Relaxed point defects in Ba7Bi4O (C2/m)

Each is one defect in a periodic cell, named by the atoms that it adds and removes. Nearby atoms may have rearranged, and its site needn't be the most stable one. Unless it was free, the lattice is the bulk crystal's, which may come from another functional.

Ge in place of one Bi atom (Ba28Bi15GeO4, charge +1), loosely relaxed in r2SCAN+rVV10:
48
Lattice="0 -11.6177 0 -7.7276 0 9.8146 -10.5777 0 -9.9376" pbc="T T T"
O -10.556 -2.852 -9.9
Ba -10.424 -0.259 -9.681
O -9.026 -10.337 -7.826
Ba -11.29 -2.88 -7.371
Ba -11.067 -8.916 -7.169
Bi -9.187 -5.853 -6.645
Ge -9.34 -0.16 -6.439
Ba -7.646 -8.931 -5.581
Ba -7.559 -2.836 -5.501
Ba -12.267 -5.802 -4.643
Ba -12.29 0 -4.584
Bi -10.657 -8.686 -3.454
Bi -10.63 -2.866 -3.524
Ba -8.559 -5.781 -2.585
Ba -8.563 -11.575 -2.542
Bi -15.284 -11.548 -2.25
Bi -6.073 -8.678 -2.281
Bi -6.042 -2.844 -2.25
Bi -15.251 -5.784 -2.242
Ba -13.407 -8.695 -1.456
Ba -4.286 -5.768 -1.472
Ba -13.419 -2.824 -1.477
Ba -4.241 -11.548 -1.437
O -9.183 -11.588 -0.167
O -9.173 -5.796 -0.181
Ba -9.179 -2.863 -0.191
Ba -9.148 -8.656 -0.139
Ba -0.02 -5.369 0.015
Ba -4.953 -2.842 1.218
Ba -4.918 -8.658 1.257
Ba -14.108 -5.785 1.26
Ba -14.495 -11.443 1.379
Bi -12.351 -2.793 1.947
Bi -3.12 -11.554 2.042
Bi -12.294 -8.696 1.965
Bi -3.135 -5.767 2.011
Ba -9.883 -11.553 2.163
Ba -9.807 -5.767 2.184
Bi -7.72 -8.643 3.213
Bi -7.776 -2.832 3.188
Ba -6.138 -5.648 4.39
Ba -6.154 -0.002 4.354
Ba -10.844 -8.658 5.187
Ba -10.779 -2.817 5.184
Bi -9.144 -11.504 6.536
Bi -9.175 -5.762 6.465
Ba -7.053 -8.645 6.869
Ba -7.177 -2.767 7.33

Ge in place of one Bi atom (Ba28Bi15GeO4, charge +3, atomic moments summing to 0.9 μB), loosely relaxed in r2SCAN+rVV10:
48
Lattice="0 -11.6177 0 -7.7276 0 9.8146 -10.5777 0 -9.9376" pbc="T T T"
Ba -10.563 -0.288 -9.877
O -9.224 -10.546 -7.866
Ba -11.319 -2.964 -7.408
Ba -11.093 -8.775 -7.276
Bi -9.157 -5.815 -6.657
Ge -9.381 -0.066 -6.335
Ba -7.487 -8.675 -5.44
Ba -7.526 -2.928 -5.43
Ba -12.237 -5.802 -4.631
Ba -12.489 -0.016 -4.506
Bi -10.599 -8.812 -3.634
Bi -10.633 -2.812 -3.573
Ba -8.569 -5.781 -2.489
Ba -8.53 -11.592 -2.441
Bi -15.196 -5.794 -2.282
Bi -15.309 -11.514 -2.227
Bi -6.056 -8.667 -2.222
Bi -6.061 -2.868 -2.211
Ba -4.241 -11.566 -1.452
Ba -13.316 -8.685 -1.503
Ba -4.227 -5.77 -1.479
Ba -13.414 -2.813 -1.479
O -9.208 -11.493 -0.117
Ba -9.149 -8.701 -0.127
O -9.268 -5.777 -0.15
Ba -9.231 -2.868 -0.119
O -18.263 -2.829 -0.104
Ba -14.078 -5.756 1.217
Ba -4.94 -2.866 1.241
Ba -14.515 -11.419 1.327
Ba -4.886 -8.677 1.278
Bi -12.347 -8.707 1.979
Bi -3.065 -5.795 2.01
Bi -12.427 -2.729 1.982
Bi -3.027 -11.577 2.072
Ba -9.914 -11.564 2.222
Ba -9.839 -5.773 2.228
Bi -7.703 -8.648 3.217
Bi -7.774 -2.846 3.187
Ba -6.188 -11.615 4.339
Ba -6.111 -5.675 4.348
Ba -10.796 -8.662 5.205
Ba -10.789 -2.838 5.192
Bi -9.133 -5.768 6.447
Bi -9.143 -11.521 6.502
Ba -7.021 -8.634 6.85
Ba -7.127 -2.81 7.241
Ba -7.677 -5.351 9.747

Ge in place of one Bi atom (Ba28Bi15GeO4, atomic moments summing to 0.4 μB), relaxed in r2SCAN+rVV10:
48
Lattice="0 -11.6177 0 -7.7276 0 9.8146 -10.5777 0 -9.9376" pbc="T T T"
Ba -11.184 -8.711 -7.592
Ba -11.178 -2.918 -7.592
Bi -9.111 -5.818 -6.611
Bi -9.126 -0.009 -6.583
Ba -7.56 -8.717 -5.373
Ba -7.565 -2.919 -5.37
Ba -12.17 -0.014 -4.668
Ba -12.147 -5.825 -4.634
Bi -10.628 -8.742 -3.393
Bi -10.637 -2.902 -3.39
Ba -8.548 -5.817 -2.417
Ba -8.531 -0.014 -2.429
Bi -6.017 -8.73 -2.157
Bi -15.142 -5.823 -2.246
Bi -6.02 -2.905 -2.158
Ge -15.267 -0.033 -2.223
Ba -13.496 -8.811 -1.525
Ba -13.52 -2.813 -1.54
Ba -4.211 -5.814 -1.402
Ba -4.178 -0.007 -1.392
Ba -18.197 -11.597 -0.126
O -18.263 -8.728 -0.136
Ba -18.281 -5.805 -0.126
O -9.165 -5.818 -0.054
O -18.261 -2.994 -0.129
Ba -9.21 -2.907 -0.065
O -9.161 -0.01 -0.065
Ba -9.204 -8.728 -0.049
Ba -14.036 -5.826 1.223
Ba -14.141 -0.016 1.229
Ba -4.937 -8.734 1.333
Ba -4.937 -2.907 1.332
Bi -12.301 -8.762 2.006
Bi -12.309 -2.885 2.001
Bi -3.122 -5.818 2.083
Bi -3.107 -0.01 2.074
Ba -9.737 -5.828 2.319
Ba -9.725 -0.008 2.314
Bi -7.692 -8.744 3.292
Bi -7.695 -2.894 3.289
Ba -6.121 -5.811 4.489
Ba -6.03 -0.02 4.556
Ba -10.736 -8.736 5.232
Ba -10.741 -2.909 5.234
Bi -9.16 -5.82 6.457
Bi -9.088 -0.01 6.512
Ba -7.107 -8.682 7.425
Ba -7.104 -2.934 7.438

Ge in place of one Bi atom (Ba28Bi15GeO4, charge +2, atomic moments summing to 0.5 μB), loosely relaxed in r2SCAN+rVV10:
48
Lattice="0 -11.6177 0 -7.7276 0 9.8146 -10.5777 0 -9.9376" pbc="T T T"
O -10.547 -2.794 -9.87
Ba -10.525 -0.259 -9.751
O -9.04 -10.343 -7.712
Ba -11.332 -2.899 -7.352
Ba -11.112 -8.856 -7.203
Bi -9.171 -5.833 -6.648
Ge -9.399 -0.1 -6.369
Ba -7.578 -8.827 -5.58
Ba -7.524 -2.885 -5.45
Ba -12.251 -5.814 -4.63
Ba -12.432 -0.042 -4.575
Bi -10.62 -8.8 -3.59
Bi -10.63 -2.851 -3.541
Ba -8.56 -5.792 -2.561
Ba -8.544 -11.607 -2.514
Bi -6.08 -8.675 -2.278
Bi -15.219 -5.788 -2.255
Bi -15.318 -11.533 -2.195
Bi -6.054 -2.884 -2.23
Ba -13.351 -8.706 -1.492
Ba -4.249 -5.787 -1.469
Ba -13.411 -2.81 -1.471
Ba -4.274 -11.563 -1.443
Ba -9.137 -8.673 -0.163
O -9.217 -5.872 -0.187
Ba -9.205 -2.847 -0.183
O -9.198 -0.013 -0.158
Ba -18.285 -5.336 -0.125
Ba -14.092 -5.773 1.242
Ba -4.965 -2.868 1.222
Ba -4.926 -8.653 1.253
Ba -14.496 -11.427 1.397
Bi -3.151 -11.564 2.03
Bi -12.299 -8.705 1.956
Bi -3.1 -5.776 2.019
Bi -12.379 -2.77 1.968
Ba -9.891 -11.563 2.177
Ba -9.816 -5.772 2.187
Bi -7.728 -8.646 3.21
Bi -7.79 -2.848 3.187
Ba -6.199 -0.003 4.343
Ba -6.129 -5.66 4.385
Ba -10.816 -8.663 5.201
Ba -10.769 -2.834 5.196
Bi -9.141 -5.763 6.472
Bi -9.141 -11.512 6.559
Ba -7.034 -8.638 6.868
Ba -7.153 -2.781 7.315

One interstitial H atom (Ba28Bi16HO4, charge +1), loosely relaxed in r2SCAN+rVV10:
49
Lattice="0 -11.6177 0 -7.7276 0 9.8146 -10.5777 0 -9.9376" pbc="T T T"
Ba -11.277 -8.696 -7.4
Ba -11.222 -2.882 -7.446
Bi -9.156 -11.587 -6.6
Bi -9.163 -5.805 -6.62
Ba -7.568 -8.689 -5.375
Ba -7.582 -2.89 -5.369
Ba -12.213 -5.785 -4.598
Ba -12.215 -0.003 -4.588
Bi -10.615 -8.699 -3.44
Bi -10.619 -2.896 -3.405
Ba -8.571 -11.606 -2.436
Ba -8.573 -5.787 -2.429
Bi -15.213 -11.589 -2.212
Bi -6.057 -8.7 -2.157
Bi -15.227 -5.815 -2.204
Bi -6.056 -2.888 -2.16
Ba -13.378 -8.7 -1.47
Ba -13.418 -2.892 -1.457
Ba -4.253 -11.599 -1.394
Ba -4.258 -5.793 -1.393
O -9.178 -11.583 -0.065
O -9.177 -5.811 -0.063
Ba -9.182 -2.883 -0.062
Ba -18.295 -0.229 -0.122
O -18.009 -8.767 -0.03
Ba -9.188 -8.705 -0.049
Ba -0.005 -5.492 -0.002
O -0.007 -2.881 0.002
H -17.087 -8.719 0.243
Ba -14.083 -11.608 1.276
Ba -4.982 -8.697 1.326
Ba -14.082 -5.794 1.275
Ba -4.94 -2.893 1.326
Bi -12.299 -8.697 2.028
Bi -12.291 -2.89 2.038
Bi -3.129 -11.586 2.077
Bi -3.132 -5.807 2.075
Ba -9.774 -11.592 2.307
Ba -9.772 -5.799 2.303
Bi -7.74 -8.695 3.303
Bi -7.727 -2.884 3.287
Ba -6.126 -11.599 4.47
Ba -6.129 -5.783 4.472
Ba -10.8 -8.699 5.241
Ba -10.783 -2.892 5.252
Bi -9.194 -11.589 6.49
Bi -9.192 -5.803 6.493
Ba -7.133 -8.693 7.283
Ba -7.137 -2.878 7.318

One interstitial H atom (Ba28Bi16HO4, charge -1), relaxed in r2SCAN+rVV10:
49
Lattice="0 -11.6177 0 -7.7276 0 9.8146 -10.5777 0 -9.9376" pbc="T T T"
O -10.549 -8.748 -9.908
Ba -11.207 -8.711 -7.514
Ba -11.095 -2.9 -7.538
Bi -9.139 -5.782 -6.588
Bi -9.121 -0.038 -6.586
H -13.327 -2.91 -5.857
Ba -7.596 -8.714 -5.408
Ba -7.525 -2.911 -5.317
Ba -12.311 -5.528 -4.754
Ba -12.307 -0.303 -4.744
Bi -10.71 -8.723 -3.544
Bi -10.471 -2.918 -3.248
Ba -8.647 -11.567 -2.475
Ba -8.654 -5.884 -2.482
Bi -6.074 -8.732 -2.235
Bi -15.205 -5.785 -2.218
Bi -15.2 -0.032 -2.215
Bi -5.975 -2.919 -2.15
Ba -13.394 -8.714 -1.569
Ba -4.316 -5.8 -1.374
Ba -13.314 -2.908 -1.434
Ba -4.301 -0.039 -1.373
O -9.101 -11.568 -0.061
Ba -9.171 -8.721 -0.111
O -9.104 -5.881 -0.064
Ba -0.052 -11.604 -0.003
Ba -0.065 -5.806 0.02
Ba -8.866 -2.926 -0.047
O -0.043 -2.926 -0.017
Ba -5.075 -8.735 1.237
Ba -14.123 -5.809 1.244
Ba -14.109 -0.016 1.243
Ba -4.511 -2.92 1.931
Bi -3.103 -11.411 1.991
Bi -12.314 -8.717 1.984
Bi -3.114 -6.048 1.987
Bi -12.261 -2.915 2.024
Ba -9.8 -5.797 2.271
Ba -9.794 -0.041 2.27
Bi -7.804 -8.723 3.274
Bi -7.669 -2.914 3.314
Ba -6.212 -11.563 4.532
Ba -6.217 -5.878 4.526
Ba -10.791 -8.732 5.245
Ba -10.725 -2.917 5.251
Bi -9.214 -11.614 6.492
Bi -9.225 -5.836 6.49
Ba -7.122 -2.901 7.448
Ba -7.143 -8.718 7.491

One interstitial Zn atom (Ba28Bi16O4Zn, charge +2), loosely relaxed in r2SCAN+rVV10:
49
Lattice="0 -11.6177 0 -7.7276 0 9.8146 -10.5777 0 -9.9376" pbc="T T T"
Ba -10.58 -11.316 -9.921
Ba -11.117 -2.897 -7.581
Ba -11.19 -8.703 -7.449
Bi -9.153 -11.611 -6.631
Bi -9.052 -5.777 -6.538
Ba -7.547 -8.732 -5.373
Ba -7.533 -2.84 -5.353
Ba -12.185 -5.746 -4.72
Ba -12.202 -0.013 -4.625
Bi -10.646 -8.687 -3.468
Bi -10.603 -2.896 -3.432
Ba -8.654 -5.786 -2.458
Ba -8.598 -11.596 -2.423
Bi -15.068 -5.77 -2.26
Bi -15.187 -11.601 -2.191
Bi -6.125 -8.839 -2.153
Bi -6.059 -2.834 -2.142
Ba -4.619 -5.872 -1.487
Ba -4.207 -11.61 -1.376
Ba -13.356 -8.696 -1.438
Ba -13.327 -2.861 -1.421
Zn -1.913 -4.253 -0.608
O -18.166 -8.779 -0.095
O -9.168 -5.82 -0.067
O -0.3 -3.333 -0.112
Ba -9.156 -2.821 -0.053
O -9.169 -11.6 -0.027
Ba -9.183 -8.703 -0.035
Ba -17.811 -6.179 -0.034
Ba -14.06 -11.578 1.288
Ba -4.961 -8.642 1.348
Ba -13.936 -5.762 1.346
Ba -4.999 -2.782 1.344
Bi -2.983 -5.625 1.752
Bi -3.127 -11.528 2.089
Bi -12.242 -8.693 2.085
Bi -12.243 -2.834 2.079
Ba -9.759 -5.762 2.271
Ba -9.761 -11.551 2.355
Bi -7.708 -8.565 3.406
Bi -7.734 -2.863 3.366
Ba -6.103 -11.562 4.505
Ba -6.173 -5.678 4.577
Ba -10.797 -8.68 5.316
Ba -10.774 -2.843 5.305
Bi -9.147 -11.574 6.487
Bi -9.255 -5.701 6.806
Ba -7.08 -8.721 7.322
Ba -7.04 -2.826 7.447

One interstitial Zn atom (Ba28Bi16O4Zn), loosely relaxed in r2SCAN+rVV10:
49
Lattice="0 -11.6177 0 -7.7276 0 9.8146 -10.5777 0 -9.9376" pbc="T T T"
Ba -11.166 -8.749 -7.592
Ba -11.161 -2.934 -7.588
Bi -9.096 -5.836 -6.558
Bi -9.132 -0.034 -6.587
Ba -7.567 -8.742 -5.371
Ba -7.559 -2.934 -5.359
Ba -12.14 -5.846 -4.608
Ba -12.173 -0.04 -4.649
Bi -10.588 -8.758 -3.358
Bi -10.577 -2.939 -3.349
Ba -8.554 -0.066 -2.479
Ba -8.568 -5.847 -2.418
Bi -15.186 -5.835 -2.267
Bi -15.188 -0.031 -2.253
Bi -6.044 -8.754 -2.173
Bi -6.029 -2.921 -2.158
Ba -13.398 -8.739 -1.466
Ba -13.391 -2.932 -1.465
Ba -4.249 -0.019 -1.357
Ba -4.241 -5.834 -1.338
Ba -9.118 -8.962 -0.019
Ba -9.108 -2.798 -0.025
O -9.141 -0.008 -0.026
Ba -0.025 -0.036 -0.024
O -8.925 -5.753 0.105
Zn -7.031 -5.829 0.702
Ba -14.13 -5.843 1.229
Ba -14.112 -0.032 1.241
Ba -4.931 -8.59 1.35
Ba -4.921 -3.074 1.358
Bi -12.298 -8.743 2.018
Bi -12.297 -2.939 2.027
Bi -2.925 -5.835 2.139
Bi -3.172 -0.014 2.08
Ba -9.936 -5.854 2.419
Ba -9.818 -0.034 2.396
Bi -7.765 -8.744 3.287
Bi -7.756 -2.931 3.3
Ba -6.131 -5.839 4.411
Ba -6.125 -0.015 4.446
Ba -10.784 -8.75 5.282
Ba -10.786 -2.936 5.295
Bi -9.186 -5.839 6.447
Bi -9.191 -0.027 6.456
Ba -7.119 -8.743 7.416
Ba -7.12 -2.932 7.408
O -7.71 -8.75 9.79
Ba -7.728 -5.834 9.791
O -7.718 -2.916 9.788

One interstitial Zn atom (Ba28Bi16O4Zn, charge +1, atomic moments summing to 0.6 μB), loosely relaxed in r2SCAN+rVV10:
49
Lattice="0 -11.6177 0 -7.7276 0 9.8146 -10.5777 0 -9.9376" pbc="T T T"
Ba -11.173 -2.884 -7.61
Ba -11.181 -8.669 -7.494
Bi -9.152 -11.605 -6.632
Bi -9.128 -5.785 -6.595
Ba -7.577 -2.877 -5.374
Ba -7.56 -8.708 -5.349
Ba -12.173 -5.775 -4.65
Ba -12.163 -0.003 -4.617
Bi -10.606 -8.694 -3.416
Bi -10.591 -2.89 -3.406
Ba -8.567 -11.582 -2.404
Ba -8.619 -5.774 -2.397
Bi -15.157 -11.591 -2.182
Bi -15.131 -5.778 -2.199
Bi -6.145 -2.896 -2.172
Bi -6.026 -8.802 -2.124
Ba -13.337 -8.688 -1.407
Ba -4.393 -5.797 -1.401
Ba -13.313 -2.875 -1.41
Ba -4.189 -0.111 -1.382
Zn -2.083 -3.426 -0.884
O -0.235 -3.228 -0.172
O -18.271 -8.782 -0.127
Ba -18.203 -5.944 -0.092
Ba -0.021 -11.331 -0.02
Ba -9.153 -8.642 -0.011
O -9.162 -6.14 -0.029
Ba -9.16 -2.717 -0.02
O -9.159 -0.212 -0.003
Ba -14.055 -11.599 1.302
Ba -14.035 -5.8 1.315
Ba -4.94 -2.878 1.308
Ba -4.943 -8.7 1.357
Bi -3.1 -5.767 2.031
Bi -3.114 -11.586 2.099
Bi -12.258 -8.703 2.106
Bi -12.26 -2.883 2.085
Ba -9.748 -5.76 2.317
Ba -9.752 -11.555 2.387
Bi -7.694 -2.876 3.346
Bi -7.708 -8.636 3.411
Ba -6.069 -11.586 4.498
Ba -6.063 -5.74 4.496
Ba -10.789 -8.7 5.346
Ba -10.768 -2.879 5.314
Bi -9.116 -11.613 6.48
Bi -9.183 -5.726 6.604
Ba -7.043 -8.686 7.376
Ba -6.916 -2.833 7.359

One interstitial Cl atom (Ba28Bi16ClO4, charge -1), relaxed in r2SCAN+rVV10:
49
Lattice="0 -11.6177 0 -7.7276 0 9.8146 -10.5777 0 -9.9376" pbc="T T T"
Ba -11.17 -8.713 -7.615
Ba -11.198 -2.907 -7.565
Bi -9.142 -11.601 -6.603
Bi -9.145 -5.827 -6.599
Ba -7.581 -2.903 -5.389
Ba -7.552 -8.713 -5.348
Ba -12.25 -11.528 -4.688
Ba -12.256 -5.916 -4.686
Bi -10.649 -2.91 -3.483
Bi -10.54 -8.721 -3.379
Ba -8.597 -5.782 -2.451
Ba -8.593 -0.033 -2.449
Bi -6.042 -2.907 -2.184
Bi -6.038 -8.717 -2.09
Bi -15.243 -5.693 -2.135
Bi -15.24 -0.122 -2.138
Ba -13.543 -8.715 -1.771
Ba -4.247 -11.601 -1.401
Ba -4.249 -5.827 -1.394
Ba -13.335 -2.907 -1.437
Ba -9.206 -8.719 -0.066
O -9.178 -5.736 -0.076
Ba -9.158 -2.908 -0.08
O -9.175 -0.079 -0.074
Ba -0.016 -5.742 -0.007
O -0.019 -2.907 -0.017
Ba -14.08 -11.606 1.257
Ba -14.083 -5.828 1.264
Ba -4.968 -2.907 1.315
Ba -4.848 -8.715 1.587
Bi -12.316 -8.715 1.942
Bi -3.09 -5.724 1.994
Bi -3.086 -0.084 1.993
Bi -12.283 -2.906 2.063
Ba -9.742 -5.794 2.306
Ba -9.739 -0.021 2.309
Bi -7.836 -8.711 3.21
Bi -7.658 -2.905 3.351
Ba -6.075 -11.471 4.55
Ba -6.077 -5.948 4.551
Cl -3.993 -8.711 4.949
Ba -10.788 -8.719 5.191
Ba -10.743 -2.91 5.259
Bi -9.191 -11.597 6.45
Bi -9.193 -5.837 6.453
Ba -7.139 -8.715 7.448
Ba -7.121 -2.905 7.404
O -7.727 -8.717 9.789
Ba -7.739 -0.07 9.799

One interstitial Cl atom (Ba28Bi16ClO4, charge +1), relaxed in r2SCAN+rVV10:
49
Lattice="0 -11.6177 0 -7.7276 0 9.8146 -10.5777 0 -9.9376" pbc="T T T"
Ba -10.585 -0.23 -9.905
Ba -11.413 -8.614 -7.776
Ba -11.331 -3.065 -7.605
Bi -9.18 -5.857 -6.647
Bi -9.31 -0.609 -6.028
Ba -7.73 -8.788 -5.474
Ba -7.175 -3.314 -5.426
Ba -12.159 -5.843 -4.698
Ba -12.45 -11.417 -4.624
Bi -10.437 -2.619 -3.824
Bi -10.662 -8.71 -3.382
Ba -8.38 -11.587 -2.478
Ba -8.524 -5.864 -2.437
Bi -15.097 -5.756 -2.284
Bi -6.062 -8.679 -2.245
Bi -5.939 -2.918 -2.173
Bi -15.191 -0.129 -2.173
Ba -13.142 -2.895 -1.628
Ba -4.203 -11.576 -1.452
Ba -13.495 -8.771 -1.417
Ba -4.147 -5.841 -1.426
O -9.22 -5.321 -0.2
O -9.138 -11.542 -0.063
Ba -9.246 -9.02 -0.083
O -0.302 -8.171 -0.146
Ba -9.041 -2.786 -0.105
Ba -5.025 -8.713 1.248
Ba -14.106 -5.909 1.198
Ba -4.921 -2.879 1.313
Ba -14.13 -0.177 1.409
Cl -16.355 -9.826 1.503
Bi -12.201 -3.011 1.923
Bi -3.142 -11.577 2.039
Bi -12.289 -8.825 2.007
Ba -9.735 -5.813 2.13
Bi -3.216 -5.809 2.094
Ba -9.767 -0.073 2.377
Bi -7.739 -8.722 3.23
Bi -7.679 -2.891 3.251
Ba -6.163 -11.584 4.502
Ba -6.146 -5.828 4.463
Ba -10.781 -8.682 5.177
Ba -10.676 -2.909 5.202
Bi -9.159 -5.79 6.357
Bi -9.156 -11.606 6.46
Ba -7.072 -2.914 7.356
Ba -7.227 -8.712 7.456
Ba -7.715 -5.702 9.694
O -7.755 -2.719 9.774

One interstitial Cl atom (Ba28Bi16ClO4, atomic moments summing to 0.6 μB), relaxed in r2SCAN+rVV10:
49
Lattice="0 -11.6177 0 -7.7276 0 9.8146 -10.5777 0 -9.9376" pbc="T T T"
Ba -11.207 -8.717 -7.627
Ba -11.221 -2.912 -7.561
Bi -9.16 -11.584 -6.58
Bi -9.175 -5.865 -6.568
Ba -7.5 -8.722 -5.36
Ba -7.574 -2.911 -5.399
Ba -12.289 -11.528 -4.675
Ba -12.286 -5.895 -4.675
Bi -10.647 -2.896 -3.503
Bi -10.511 -8.709 -3.386
Ba -8.564 -5.774 -2.44
Ba -8.562 -0.032 -2.441
Bi -6.035 -2.892 -2.194
Bi -6.043 -8.708 -2.073
Bi -15.234 -5.691 -2.133
Bi -15.231 -0.113 -2.136
Ba -13.526 -8.707 -1.757
Ba -4.229 -11.586 -1.42
Ba -4.236 -5.816 -1.412
Ba -13.324 -2.9 -1.433
Ba -9.2 -8.719 -0.076
O -9.175 -5.738 -0.073
Ba -9.162 -2.907 -0.068
O -9.176 -0.077 -0.074
Ba -0.022 -5.734 -0.005
O -0.021 -2.907 -0.016
Ba -14.101 -5.84 1.275
Ba -4.988 -2.913 1.308
Ba -14.092 -0.001 1.272
Ba -4.856 -8.724 1.581
Bi -12.313 -8.723 1.929
Bi -3.102 -5.729 1.999
Bi -3.096 -0.093 1.995
Bi -12.288 -2.922 2.066
Ba -9.77 -5.774 2.3
Ba -9.769 -0.051 2.3
Bi -7.863 -8.726 3.222
Bi -7.669 -2.916 3.365
Ba -6.035 -11.505 4.537
Ba -6.038 -5.935 4.538
Cl -3.979 -8.715 4.937
Ba -10.852 -8.706 5.21
Ba -10.75 -2.903 5.262
Bi -9.159 -11.553 6.416
Bi -9.174 -5.857 6.431
Ba -7.106 -2.901 7.404
Ba -7.113 -8.712 7.467
O -7.731 -8.718 9.796
Ba -7.727 -0.076 9.789

One interstitial Be atom (Ba28BeBi16O4, charge +2), loosely relaxed in r2SCAN+rVV10:
49
Lattice="0 -11.6177 0 -7.7276 0 9.8146 -10.5777 0 -9.9376" pbc="T T T"
Ba -10.589 -11.263 -9.919
Ba -11.155 -2.929 -7.591
Ba -11.249 -8.7 -7.422
Bi -9.199 -0.011 -6.651
Bi -9.059 -5.779 -6.525
Ba -7.571 -8.746 -5.39
Ba -7.557 -2.831 -5.355
Ba -12.21 -5.741 -4.725
Ba -12.23 -0.02 -4.636
Bi -10.673 -8.681 -3.493
Bi -10.634 -2.886 -3.446
Ba -8.657 -5.755 -2.472
Ba -8.621 -11.572 -2.44
Bi -15.069 -5.763 -2.253
Bi -15.236 -11.615 -2.178
Bi -6.13 -8.803 -2.167
Bi -6.101 -2.828 -2.143
Ba -4.244 -11.604 -1.393
Ba -13.378 -8.708 -1.441
Ba -4.585 -5.835 -1.446
Ba -13.348 -2.85 -1.418
Be -1.702 -4.4 -0.506
O -18.19 -8.798 -0.085
Ba -9.196 -8.624 -0.071
O -9.177 -6.1 -0.086
O -0.512 -3.609 -0.145
Ba -9.172 -2.704 -0.06
Ba -17.736 -6.264 -0.018
O -9.178 -0.193 -0.033
Ba -14.08 -11.586 1.295
Ba -4.981 -8.627 1.334
Ba -5.003 -2.816 1.34
Ba -13.929 -5.755 1.363
Bi -2.956 -5.658 1.703
Bi -3.153 -11.541 2.072
Bi -12.258 -8.697 2.078
Bi -12.244 -2.829 2.078
Ba -9.739 -5.757 2.244
Ba -9.757 -11.526 2.361
Bi -7.72 -8.575 3.399
Bi -7.741 -2.871 3.382
Ba -6.115 -11.577 4.509
Ba -6.208 -5.695 4.602
Ba -10.815 -8.651 5.323
Ba -10.796 -2.872 5.306
Bi -9.177 -11.584 6.484
Bi -9.262 -5.705 6.911
Ba -7.139 -8.733 7.284
Ba -7.128 -2.842 7.462

One interstitial Be atom (Ba28BeBi16O4), loosely relaxed in r2SCAN+rVV10:
49
Lattice="0 -11.6177 0 -7.7276 0 9.8146 -10.5777 0 -9.9376" pbc="T T T"
Ba -11.203 -8.738 -7.563
Ba -11.211 -2.915 -7.566
Bi -9.139 -0.004 -6.578
Bi -9.102 -5.809 -6.548
Ba -7.542 -8.718 -5.408
Ba -7.551 -2.891 -5.395
Ba -12.153 -5.809 -4.586
Ba -12.175 -0.012 -4.619
Bi -10.575 -8.707 -3.342
Bi -10.56 -2.909 -3.319
Ba -8.525 -11.596 -2.52
Ba -8.509 -5.791 -2.509
Bi -6.026 -8.752 -2.209
Bi -15.194 -5.817 -2.238
Bi -6.04 -2.879 -2.198
Bi -15.178 -0.008 -2.195
Ba -13.38 -8.709 -1.445
Ba -13.384 -2.915 -1.446
Ba -4.282 -5.813 -1.316
Ba -4.244 -0.009 -1.317
Ba -9.046 -8.9 -0.002
O -0.007 -8.705 0.01
Ba -0.016 -5.842 0.007
O -0.013 -2.868 0.006
Ba -9.065 -2.596 -0.034
O -9.087 -0.011 -0.024
Ba -0.034 -0.031 0.015
O -8.653 -6.04 0.147
Be -7.246 -5.899 0.498
Ba -14.082 -11.616 1.275
Ba -4.973 -8.561 1.346
Ba -14.103 -5.806 1.262
Ba -5.012 -3.112 1.34
Bi -12.252 -8.688 2.022
Bi -12.251 -2.916 2.015
Bi -3.199 -0.037 2.104
Bi -2.962 -5.82 2.158
Ba -9.784 -11.571 2.436
Ba -9.82 -5.823 2.495
Bi -7.774 -2.879 3.346
Bi -7.738 -8.756 3.361
Ba -6.131 -5.811 4.429
Ba -6.106 -0.021 4.498
Ba -10.775 -8.743 5.316
Ba -10.789 -2.901 5.309
Bi -9.196 -5.822 6.471
Bi -9.186 -0.018 6.505
Ba -7.128 -8.729 7.447
Ba -7.137 -2.921 7.447

One interstitial Be atom (Ba28BeBi16O4, charge +1, atomic moments summing to 0.4 μB), loosely relaxed in r2SCAN+rVV10:
49
Lattice="0 -11.6177 0 -7.7276 0 9.8146 -10.5777 0 -9.9376" pbc="T T T"
Ba -11.2 -2.918 -7.578
Ba -11.227 -8.712 -7.405
Bi -9.116 -5.803 -6.57
Bi -9.179 -0.016 -6.646
Ba -7.557 -8.732 -5.362
Ba -7.588 -2.88 -5.366
Ba -12.208 -5.781 -4.665
Ba -12.213 -0.028 -4.599
Bi -10.635 -8.705 -3.442
Bi -10.635 -2.902 -3.426
Ba -8.579 -11.58 -2.422
Ba -8.626 -5.758 -2.423
Bi -15.146 -5.79 -2.196
Bi -6.166 -2.855 -2.177
Bi -15.215 -0.001 -2.175
Bi -6.049 -8.785 -2.137
Ba -13.365 -8.71 -1.423
Ba -4.435 -5.76 -1.399
Ba -13.355 -2.884 -1.415
Ba -4.211 -0.074 -1.39
Be -1.866 -3.884 -0.597
O -0.54 -3.317 -0.205
O -18.263 -8.79 -0.114
Ba -18.067 -6.195 -0.068
O -9.164 -6.135 -0.06
Ba -0.056 -11.294 -0.019
Ba -9.145 -8.659 -0.043
Ba -9.161 -2.708 -0.039
O -9.167 -0.193 -0.019
Ba -14.081 -11.605 1.29
Ba -4.94 -8.674 1.336
Ba -14.011 -5.789 1.328
Ba -4.919 -2.886 1.283
Bi -3.026 -5.753 1.988
Bi -3.131 -11.581 2.104
Bi -12.265 -8.709 2.078
Bi -12.263 -2.87 2.08
Ba -9.736 -5.765 2.275
Ba -9.756 -11.537 2.381
Bi -7.704 -2.887 3.332
Bi -7.711 -8.621 3.369
Ba -6.098 -11.594 4.478
Ba -6.106 -5.734 4.514
Ba -10.778 -8.646 5.329
Ba -10.78 -2.893 5.319
Bi -9.156 -11.586 6.451
Bi -9.203 -5.722 6.741
Ba -7.103 -8.724 7.289
Ba -7.078 -2.843 7.374
